Relaxed point defects in Te3Zn4Sb2 (P-4m2)

Each is one defect in a periodic cell, named by the atoms that it adds and removes. Nearby atoms may have rearranged, and its site needn't be the most stable one. Unless it was free, the lattice is the bulk crystal's, which may come from another functional.

One interstitial H atom (HSb16Te24Zn32, charge +1), loosely relaxed in r2SCAN+rVV10:
73
Lattice="8.6475 8.6475 0 -8.6475 8.6475 0 0 0 14.3443" pbc="T T T"
Te 2.266 6.363 0.013
Te -6.396 10.883 0.029
Te -2.28 10.894 0.001
Te 2.278 10.887 0.009
Te 2.264 15.005 0.015
Zn -2.275 8.621 1.304
Zn 2.275 8.623 1.346
Zn 6.374 8.62 1.299
Zn -6.401 8.618 1.355
Zn -2.271 4.305 1.658
Zn 2.2 4.304 1.691
Zn 2.21 12.948 1.689
Zn -2.272 12.955 1.675
Te -0.014 8.612 2.616
Te 8.617 8.62 2.634
Te -4.315 8.616 2.957
Te 4.344 8.611 2.957
Te -0.051 4.298 3.111
Te -0.043 12.949 3.111
Te 4.289 4.302 3.332
Te 4.297 12.956 3.324
Zn -0.078 10.608 4.333
Zn -0.116 1.962 4.361
Zn -0.091 6.63 4.359
Zn -0.101 15.282 4.366
Zn -4.403 6.564 4.715
Zn 4.252 6.561 4.719
Zn -4.433 10.685 4.694
Zn 4.274 10.685 4.679
Sb -6.663 7.182 5.812
Sb 1.989 7.176 5.81
Sb -2.15 10.033 5.794
Sb -6.677 10.064 5.814
Sb 2.009 10.057 5.774
Sb -2.145 7.168 5.863
Sb 6.497 7.175 5.872
Sb 6.492 10.067 5.874
Sb -1.317 10.514 8.433
Sb 1.553 10.715 8.422
H -1.804 12.169 8.384
Sb 1.438 2.05 8.453
Sb -1.442 2.108 8.474
Sb -1.418 6.6 8.502
Sb 1.465 6.569 8.457
Sb 1.469 15.206 8.451
Sb -1.404 15.268 8.489
Zn 2.033 4.301 9.596
Zn 2.081 12.978 9.623
Zn -2.028 4.347 9.665
Zn -6.684 8.63 9.936
Zn 2.019 8.633 9.936
Zn -2.064 13.216 9.916
Zn 6.677 8.695 9.971
Zn -2.03 8.564 10.12
Te 4.273 4.287 11.042
Te 4.333 12.951 11.007
Te -4.37 8.634 11.249
Te 4.334 8.625 11.214
Te 0.024 4.293 11.392
Te 0.056 12.911 11.402
Te 0.043 8.621 11.705
Te 0.01 17.265 11.703
Zn -4.34 6.378 12.676
Zn 4.308 6.405 12.677
Zn -4.343 10.853 12.713
Zn 4.326 10.856 12.658
Zn 0 2.223 13.04
Zn 0.01 6.351 13.037
Zn 0.01 15.012 13.036
Zn 0.003 10.853 13.069
Te -2.277 6.362 14.325
Te 6.366 10.889 14.336
Te -2.276 14.999 14.327

One interstitial H atom (HSb16Te24Zn32, charge -1), relaxed in r2SCAN+rVV10:
73
Lattice="8.6475 8.6475 0 -8.6475 8.6475 0 0 0 14.3443" pbc="T T T"
Zn -2.321 8.628 1.339
Zn 6.335 8.661 1.344
Zn -6.299 8.637 1.366
Zn 2.342 8.648 1.366
Zn -2.257 4.318 1.635
Zn 2.23 12.966 1.637
Zn 2.208 4.322 1.682
Zn -2.236 12.971 1.675
Te -8.639 8.645 2.593
Te -0.001 8.646 2.591
Te 4.353 8.538 3
Te -4.294 8.753 3.011
Te -0.05 4.327 3.113
Te 0.007 12.973 3.115
Te 4.305 4.322 3.27
Te 4.306 12.962 3.292
Zn -0.049 1.959 4.358
Zn -0.061 6.692 4.362
Zn -0.066 10.607 4.356
Zn -0.062 15.337 4.363
Zn -4.371 6.63 4.585
Zn 4.282 10.647 4.588
Zn 4.287 5.775 5.563
Zn -4.361 11.567 5.608
Sb 2.067 7.142 5.811
Sb -6.596 7.248 5.8
Sb -2.157 7.23 5.848
Sb 6.486 7.16 5.843
Sb 2.046 10.049 5.796
Sb -2.17 10.144 5.838
Sb 6.506 10.068 5.845
Sb -6.569 10.159 5.81
H 4.307 4.344 6.568
Sb 1.407 2.07 8.441
Sb 1.411 6.57 8.441
Sb -1.366 10.731 8.445
Sb 1.505 10.706 8.434
Sb -1.367 15.211 8.445
Sb 1.502 15.233 8.434
Sb -1.464 2.075 8.471
Sb -1.461 6.574 8.468
Zn 2.056 4.317 9.596
Zn -1.99 12.97 9.616
Zn 2.086 12.968 9.6
Zn -2.027 4.325 9.658
Zn 2.008 8.629 9.928
Zn 6.694 8.619 9.929
Zn -6.642 8.66 9.931
Zn -1.955 8.676 9.929
Te -4.31 4.321 11.007
Te -4.298 12.968 10.964
Te 4.349 8.628 11.194
Te -4.299 8.661 11.194
Te 0.034 4.317 11.386
Te 0.048 12.967 11.376
Te -8.624 8.636 11.675
Te 0.024 8.649 11.672
Zn 4.337 10.865 12.649
Zn -4.307 6.425 12.65
Zn 4.346 6.392 12.652
Zn -4.303 10.895 12.651
Zn 0.024 2.237 13.017
Zn 0.026 6.399 13.012
Zn 0.019 10.894 13.02
Zn 0.019 15.037 13.021
Te -6.362 6.393 14.33
Te -2.255 6.384 14.316
Te 2.283 6.382 14.334
Te -6.364 10.904 14.335
Te -2.255 10.905 14.33
Te 2.285 10.893 14.33
Te 6.389 10.901 14.315
Te -2.254 15.034 14.332

One interstitial H atom (HSb16Te24Zn32, atomic moments summing to 0.5 μB), relaxed in r2SCAN+rVV10:
73
Lattice="8.6475 8.6475 0 -8.6475 8.6475 0 0 0 14.3443" pbc="T T T"
Te 2.239 6.383 0.048
Te -6.389 10.876 0.04
Zn -6.391 8.599 1.348
Zn -2.268 8.626 1.311
Zn 6.403 8.61 1.296
Zn 2.261 8.653 1.349
Zn -2.253 4.31 1.654
Zn 2.223 4.302 1.694
Zn -2.246 12.941 1.687
Zn 2.223 12.954 1.669
Te -0.014 8.633 2.63
Te -0.012 17.271 2.636
Te 4.358 8.595 2.927
Te -4.315 8.608 2.955
Te -0.032 4.296 3.108
Te -0.018 12.943 3.12
Te -4.338 12.933 3.338
Te 4.309 12.955 3.309
Zn -0.07 1.965 4.368
Zn -0.079 6.632 4.352
Zn -0.076 10.61 4.377
Zn -0.087 15.281 4.362
Zn 4.306 10.662 4.641
Zn -4.389 6.56 4.724
Zn 4.282 6.556 4.715
Zn -4.365 10.662 4.719
Sb -6.655 7.184 5.822
Sb 2.01 7.169 5.8
Sb -6.637 10.073 5.827
Sb 2.06 10.056 5.761
Sb -2.127 7.152 5.869
Sb 6.522 7.19 5.878
Sb -2.119 10.032 5.86
Sb 6.525 10.084 5.87
Sb 1.473 6.532 8.447
Sb 1.745 10.638 8.436
Sb -1.277 10.748 8.429
Sb -1.429 2.117 8.487
Sb 1.462 2.055 8.467
Sb -1.411 6.618 8.514
Sb -1.416 15.237 8.5
Sb 1.469 15.188 8.466
H -2.842 11.948 8.595
Zn 2.085 12.924 9.597
Zn 2.045 4.294 9.661
Zn -2.046 4.369 9.662
Zn -2.248 13.101 9.717
Zn -6.644 8.625 9.941
Zn 2.082 8.566 9.949
Zn -1.961 8.732 9.966
Zn 6.708 8.682 9.964
Te -4.321 4.332 11.029
Te 4.22 4.362 11.163
Te -4.302 8.665 11.21
Te 4.381 8.625 11.254
Te -0.045 12.898 11.302
Te -0.002 4.293 11.403
Te -8.612 8.618 11.703
Te 0.058 8.622 11.667
Zn -4.312 6.426 12.66
Zn -4.338 10.856 12.715
Zn 4.337 10.874 12.661
Zn 4.307 6.452 12.764
Zn 0.012 2.223 13.042
Zn 0.012 6.376 13.016
Zn 0.004 10.87 13.003
Zn 0.008 14.963 12.968
Te -2.262 6.371 14.327
Te -2.26 10.891 14.341
Te 2.267 10.901 14.331
Te 6.381 10.886 14.342
Te -2.235 14.986 14.343
Te 2.26 15.003 14.322
